Relaxed structures from a DFT study of O at the Σ5 (001) twist grain boundary in fcc Rh

They can include metastable forms and reference structures, such as a clean host or a free molecule. Learned potentials proposed many of the starting structures, and made any amorphous part.

A slab (ORh150), relaxed in r2SCAN with the first 20 atoms held:
151
Lattice="6.0093 6.0093 0 -6.0093 6.0093 0 0 0 39.71" pbc="T T F"
Rh 0.605 3.029 19.661
Rh -1.831 4.188 19.656
Rh 4.178 4.187 19.656
Rh -4.195 5.39 19.652
Rh 1.814 5.39 19.652
Rh -3.036 7.826 19.664
Rh 2.973 7.825 19.664
Rh 0.605 9.038 19.661
Rh -0.605 6.606 19.913
Rh 5.404 6.606 19.913
Rh -3.582 3.59 21.702
Rh 2.427 3.589 21.702
Rh -1.147 4.804 21.945
Rh -2.357 7.175 21.948
Rh 3.652 7.175 21.948
Rh -1.147 10.813 21.945
Rh 0.012 2.368 21.956
Rh -4.791 6.016 21.954
Rh 1.218 6.016 21.954
Rh 0.012 8.377 21.956
O -0.611 6.61 5.474
Rh 1.184 1.205 6.488
Rh -1.215 2.397 6.485
Rh 2.393 3.606 6.492
Rh -0.012 4.821 6.45
Rh -2.4 6.012 6.452
Rh 3.603 6.006 6.488
Rh 1.178 7.208 6.452
Rh -1.211 8.399 6.45
Rh 2.394 9.615 6.49
Rh -0.007 10.823 6.485
Rh 0.584 3.024 8.29
Rh -1.818 4.188 8.32
Rh -4.198 5.417 8.289
Rh 1.809 5.405 8.321
Rh 5.398 6.61 8.307
Rh -3.031 7.815 8.321
Rh 2.976 7.803 8.289
Rh 0.596 9.032 8.32
Rh -1.806 10.196 8.29
Rh -0.611 6.61 8.37
Rh -1.196 2.405 10.219
Rh 2.393 3.605 10.208
Rh -0.008 4.805 10.216
Rh -2.415 6.006 10.215
Rh 3.594 6.025 10.217
Rh -4.816 7.195 10.218
Rh 1.193 7.213 10.215
Rh -1.215 8.414 10.216
Rh 2.394 9.614 10.209
Rh -0.026 10.814 10.218
Rh 0.592 3.003 12.122
Rh -1.811 4.205 12.125
Rh 4.195 4.207 12.122
Rh -4.218 5.407 12.122
Rh 1.793 5.409 12.124
Rh -0.611 6.61 12.13
Rh 5.398 6.61 12.126
Rh -3.015 7.81 12.124
Rh 2.995 7.813 12.122
Rh 0.589 9.014 12.125
Rh 1.193 1.205 14.025
Rh -1.216 2.404 14.026
Rh 2.393 3.605 14.014
Rh -0.002 4.808 14.025
Rh -2.414 6.001 14.024
Rh 3.594 6.005 14.025
Rh 1.191 7.219 14.024
Rh -1.22 8.412 14.025
Rh 2.393 9.615 14.013
Rh -0.006 10.816 14.026
Rh 0.583 3.001 15.923
Rh -1.806 4.207 15.921
Rh 4.204 4.208 15.922
Rh -4.219 5.416 15.924
Rh 1.791 5.415 15.923
Rh -0.612 6.61 15.92
Rh 5.398 6.61 15.921
Rh -3.013 7.805 15.923
Rh 2.997 7.804 15.924
Rh 0.583 9.011 15.922
Rh 1.179 1.199 17.842
Rh -1.21 2.391 17.84
Rh 2.392 3.603 17.799
Rh -0.014 4.82 17.836
Rh -2.4 6.013 17.838
Rh 3.61 6.012 17.839
Rh 1.179 7.208 17.841
Rh -1.209 8.4 17.839
Rh 2.393 9.613 17.799
Rh -0.013 10.829 17.837
Rh -0.57 0.582 23.81
Rh -1.785 2.991 23.771
Rh 0.644 4.186 23.772
Rh -2.977 5.379 23.771
Rh 3.033 5.38 23.771
Rh -0.57 6.591 23.81
Rh -4.171 7.808 23.774
Rh 1.838 7.809 23.774
Rh -1.785 9.001 23.771
Rh 0.644 10.195 23.772
Rh 0.032 2.394 25.685
Rh -3.574 3.589 25.686
Rh 2.436 3.589 25.686
Rh -1.173 4.783 25.685
Rh -4.769 5.99 25.685
Rh 1.241 5.99 25.685
Rh -2.379 7.196 25.686
Rh 3.63 7.196 25.686
Rh 0.032 8.404 25.685
Rh -1.173 10.792 25.685
Rh -0.57 0.584 27.585
Rh -1.772 2.982 27.581
Rh 0.632 4.195 27.581
Rh -2.968 5.391 27.582
Rh 3.041 5.391 27.582
Rh -0.57 6.593 27.585
Rh -4.181 7.795 27.582
Rh 1.828 7.795 27.582
Rh -1.772 8.991 27.581
Rh 0.632 10.205 27.581
Rh 0.031 2.387 29.494
Rh -3.575 3.588 29.49
Rh 2.435 3.588 29.49
Rh -1.171 4.79 29.494
Rh -4.776 5.992 29.494
Rh 1.234 5.992 29.494
Rh -2.374 7.194 29.494
Rh 3.636 7.194 29.494
Rh 0.031 8.396 29.494
Rh -1.171 10.799 29.494
Rh -0.57 0.584 31.4
Rh -1.772 2.989 31.398
Rh 0.632 4.188 31.397
Rh -2.975 5.391 31.398
Rh 3.035 5.391 31.398
Rh -0.57 6.593 31.4
Rh -4.174 7.795 31.398
Rh 1.835 7.795 31.398
Rh -1.772 8.998 31.398
Rh 0.632 10.197 31.398
Rh 0.031 2.387 33.22
Rh -3.575 3.588 33.221
Rh 2.435 3.588 33.221
Rh -1.171 4.79 33.22
Rh -4.777 5.992 33.22
Rh 1.232 5.992 33.22
Rh -2.372 7.194 33.22
Rh 3.637 7.194 33.22
Rh 0.031 8.396 33.22
Rh -1.171 10.8 33.22

A slab (ORh150), relaxed in r2SCAN with the first 20 atoms held:
151
Lattice="6.0093 6.0093 0 -6.0093 6.0093 0 0 0 39.71" pbc="T T F"
Rh 0.605 3.029 19.661
Rh -1.831 4.188 19.656
Rh 4.178 4.187 19.656
Rh -4.195 5.39 19.652
Rh 1.814 5.39 19.652
Rh -3.036 7.826 19.664
Rh 2.973 7.825 19.664
Rh 0.605 9.038 19.661
Rh -0.605 6.606 19.913
Rh 5.404 6.606 19.913
Rh -3.582 3.59 21.702
Rh 2.427 3.589 21.702
Rh -1.147 4.804 21.945
Rh -2.357 7.175 21.948
Rh 3.652 7.175 21.948
Rh -1.147 10.813 21.945
Rh 0.012 2.368 21.956
Rh -4.791 6.016 21.954
Rh 1.218 6.016 21.954
Rh 0.012 8.377 21.956
O -3.613 6.616 5.142
Rh 1.127 1.233 6.375
Rh -2.347 5.98 6.375
Rh -1.218 2.401 6.49
Rh 2.41 3.648 6.493
Rh -0.003 4.811 6.49
Rh 3.594 6.018 6.498
Rh 1.195 7.204 6.499
Rh -1.189 8.438 6.5
Rh 2.378 9.575 6.494
Rh -0.032 10.794 6.5
Rh -0.591 0.61 8.299
Rh 0.595 2.987 8.29
Rh -1.816 4.225 8.29
Rh 4.196 4.216 8.326
Rh -4.218 5.4 8.309
Rh 1.787 5.407 8.326
Rh -0.63 6.603 8.298
Rh -3.013 7.821 8.31
Rh 3.001 7.815 8.326
Rh 0.592 9.006 8.326
Rh 1.194 1.201 10.211
Rh -1.205 2.398 10.22
Rh -3.61 3.611 10.21
Rh 2.388 3.601 10.21
Rh -0.016 4.813 10.219
Rh -2.415 6.011 10.211
Rh 3.59 6.009 10.224
Rh 1.198 7.212 10.224
Rh -1.211 8.408 10.213
Rh -0.01 10.822 10.214
Rh 0.589 3.005 12.124
Rh -1.811 4.206 12.124
Rh 4.201 4.205 12.123
Rh -4.216 5.41 12.124
Rh 1.793 5.404 12.121
Rh -0.611 6.61 12.128
Rh 5.399 6.611 12.128
Rh -3.015 7.81 12.124
Rh 2.994 7.817 12.122
Rh 0.587 9.015 12.123
Rh 1.192 1.209 14.023
Rh -1.22 2.403 14.023
Rh 2.395 3.605 14.021
Rh -0.002 4.808 14.022
Rh -2.414 6.002 14.024
Rh 3.595 6.002 14.024
Rh 1.193 7.218 14.023
Rh -1.217 8.411 14.022
Rh 2.392 9.616 14.021
Rh -0.005 10.819 14.022
Rh 0.583 3.002 15.923
Rh -1.805 4.207 15.922
Rh 4.205 4.208 15.923
Rh -4.219 5.416 15.923
Rh 1.791 5.417 15.923
Rh -0.611 6.61 15.921
Rh 5.398 6.612 15.921
Rh -3.012 7.804 15.923
Rh 2.996 7.804 15.923
Rh 0.582 9.011 15.923
Rh 1.179 1.198 17.841
Rh -1.208 2.391 17.839
Rh 2.393 3.604 17.8
Rh -0.014 4.82 17.836
Rh -2.4 6.014 17.839
Rh 3.61 6.014 17.838
Rh 1.179 7.207 17.841
Rh -1.208 8.401 17.839
Rh 2.392 9.613 17.8
Rh -0.014 10.829 17.836
Rh -0.57 0.582 23.81
Rh -1.785 2.991 23.771
Rh 0.644 4.186 23.772
Rh -2.976 5.38 23.771
Rh 3.033 5.38 23.771
Rh -0.57 6.591 23.81
Rh -4.171 7.808 23.774
Rh 1.838 7.808 23.774
Rh -1.785 9.001 23.771
Rh 0.644 10.195 23.772
Rh 0.032 2.395 25.686
Rh -3.574 3.589 25.686
Rh 2.436 3.589 25.686
Rh -1.173 4.783 25.685
Rh -4.769 5.99 25.685
Rh 1.241 5.99 25.685
Rh -2.379 7.196 25.686
Rh 3.63 7.196 25.686
Rh 0.032 8.404 25.686
Rh -1.173 10.792 25.685
Rh -0.569 0.584 27.585
Rh -1.772 2.982 27.581
Rh 0.632 4.196 27.581
Rh -2.968 5.391 27.582
Rh 3.041 5.391 27.582
Rh -0.569 6.593 27.585
Rh -4.181 7.795 27.581
Rh 1.828 7.795 27.581
Rh -1.772 8.991 27.581
Rh 0.632 10.205 27.581
Rh 0.031 2.387 29.494
Rh -3.574 3.589 29.49
Rh 2.435 3.589 29.49
Rh -1.171 4.79 29.494
Rh -4.775 5.992 29.494
Rh 1.234 5.992 29.494
Rh -2.373 7.194 29.494
Rh 3.636 7.194 29.494
Rh 0.031 8.397 29.494
Rh -1.171 10.799 29.494
Rh -0.57 0.584 31.4
Rh -1.771 2.989 31.398
Rh 0.632 4.188 31.397
Rh -2.975 5.391 31.398
Rh 3.035 5.391 31.398
Rh -0.57 6.593 31.4
Rh -4.174 7.795 31.398
Rh 1.835 7.795 31.398
Rh -1.771 8.998 31.398
Rh 0.632 10.198 31.397
Rh 0.031 2.387 33.22
Rh -3.574 3.589 33.22
Rh 2.435 3.589 33.22
Rh -1.171 4.79 33.22
Rh -4.777 5.992 33.22
Rh 1.233 5.992 33.22
Rh -2.372 7.195 33.22
Rh 3.637 7.195 33.22
Rh 0.031 8.396 33.22
Rh -1.171 10.8 33.22

A slab (ORh149), relaxed in r2SCAN with the first 20 atoms held:
150
Lattice="6.0093 6.0093 0 -6.0093 6.0093 0 0 0 39.71" pbc="T T F"
Rh 0.605 3.029 19.661
Rh -1.831 4.188 19.656
Rh 4.178 4.187 19.656
Rh -4.195 5.39 19.652
Rh 1.814 5.39 19.652
Rh -3.036 7.826 19.664
Rh 2.973 7.825 19.664
Rh 0.605 9.038 19.661
Rh -0.605 6.606 19.913
Rh 5.404 6.606 19.913
Rh -3.582 3.59 21.702
Rh 2.427 3.589 21.702
Rh -1.147 4.804 21.945
Rh -2.357 7.175 21.948
Rh 3.652 7.175 21.948
Rh -1.147 10.813 21.945
Rh 0.012 2.368 21.956
Rh -4.791 6.016 21.954
Rh 1.218 6.016 21.954
Rh 0.012 8.377 21.956
O 1.992 5.479 5.52
Rh 2.296 3.711 6.448
Rh 3.636 6.026 6.444
Rh 1.165 7.075 6.445
Rh 1.179 1.225 6.516
Rh -1.204 2.375 6.519
Rh -2.454 6.02 6.512
Rh -1.213 8.398 6.509
Rh 2.403 9.608 6.512
Rh -0.001 10.817 6.517
Rh 0.58 3.035 8.305
Rh -1.783 4.215 8.287
Rh -4.211 5.411 8.327
Rh -0.613 6.577 8.292
Rh 5.392 6.615 8.332
Rh -3.023 7.843 8.299
Rh 3 7.823 8.335
Rh 0.597 8.975 8.29
Rh -1.802 10.211 8.335
Rh 1.769 5.402 8.379
Rh -1.211 2.409 10.214
Rh 2.395 3.606 10.216
Rh -0.019 4.806 10.213
Rh -2.404 5.997 10.221
Rh 3.599 6.016 10.228
Rh -4.789 7.216 10.231
Rh 1.186 7.209 10.215
Rh -1.213 8.413 10.211
Rh 2.378 9.61 10.212
Rh -0.013 10.832 10.216
Rh 0.59 3.003 12.126
Rh -1.811 4.211 12.122
Rh -4.219 5.415 12.115
Rh 1.793 5.409 12.13
Rh -0.609 6.616 12.131
Rh 5.391 6.607 12.121
Rh -3.011 7.808 12.127
Rh 2.992 7.814 12.125
Rh 0.599 9.019 12.121
Rh -1.809 10.203 12.121
Rh 1.19 1.209 14.025
Rh -1.22 2.403 14.015
Rh 2.397 3.603 14.023
Rh -0.004 4.807 14.025
Rh -2.413 6.003 14.028
Rh 3.597 6.001 14.024
Rh 1.193 7.219 14.025
Rh -1.215 8.412 14.023
Rh 2.391 9.618 14.023
Rh -0.004 10.819 14.025
Rh 0.581 3.001 15.921
Rh -1.806 4.209 15.922
Rh 4.206 4.207 15.923
Rh -4.219 5.418 15.924
Rh 1.791 5.416 15.92
Rh -0.61 6.612 15.922
Rh 5.398 6.609 15.922
Rh -3.012 7.804 15.928
Rh 2.998 7.805 15.926
Rh 0.585 9.012 15.925
Rh 1.178 1.199 17.841
Rh -1.207 2.392 17.839
Rh 2.393 3.605 17.8
Rh -0.014 4.819 17.836
Rh -2.399 6.014 17.84
Rh 3.609 6.014 17.837
Rh 1.179 7.206 17.841
Rh -1.207 8.401 17.838
Rh 2.394 9.613 17.8
Rh -0.014 10.829 17.839
Rh -0.57 0.582 23.809
Rh -1.785 2.991 23.771
Rh 0.644 4.186 23.772
Rh -2.977 5.38 23.771
Rh 3.033 5.38 23.77
Rh -0.57 6.591 23.81
Rh -4.171 7.808 23.774
Rh 1.838 7.808 23.774
Rh -1.785 9.001 23.771
Rh 0.644 10.195 23.771
Rh 0.032 2.394 25.685
Rh -3.574 3.589 25.686
Rh 2.435 3.589 25.686
Rh -1.173 4.782 25.685
Rh -4.769 5.99 25.685
Rh 1.24 5.99 25.685
Rh -2.38 7.195 25.685
Rh 3.63 7.196 25.685
Rh 0.032 8.404 25.685
Rh -1.173 10.792 25.685
Rh -0.57 0.583 27.584
Rh -1.772 2.981 27.581
Rh 0.632 4.195 27.581
Rh -2.968 5.391 27.581
Rh 3.041 5.391 27.581
Rh -0.57 6.593 27.584
Rh -4.182 7.795 27.581
Rh 1.828 7.795 27.581
Rh -1.772 8.991 27.581
Rh 0.632 10.204 27.581
Rh 0.031 2.387 29.493
Rh -3.575 3.588 29.488
Rh 2.435 3.588 29.488
Rh -1.171 4.79 29.493
Rh -4.776 5.992 29.493
Rh 1.234 5.992 29.493
Rh -2.374 7.194 29.493
Rh 3.635 7.194 29.493
Rh 0.031 8.396 29.493
Rh -1.171 10.799 29.493
Rh -0.57 0.583 31.398
Rh -1.772 2.988 31.396
Rh 0.631 4.188 31.396
Rh -2.975 5.391 31.397
Rh 3.034 5.391 31.397
Rh -0.57 6.593 31.398
Rh -4.175 7.794 31.397
Rh 1.835 7.794 31.397
Rh -1.772 8.998 31.396
Rh 0.631 10.197 31.396
Rh 0.031 2.386 33.218
Rh -3.575 3.588 33.219
Rh 2.434 3.588 33.219
Rh -1.171 4.79 33.218
Rh -4.777 5.991 33.218
Rh 1.232 5.991 33.218
Rh -2.373 7.194 33.218
Rh 3.637 7.194 33.218
Rh 0.031 8.396 33.218
Rh -1.171 10.799 33.218
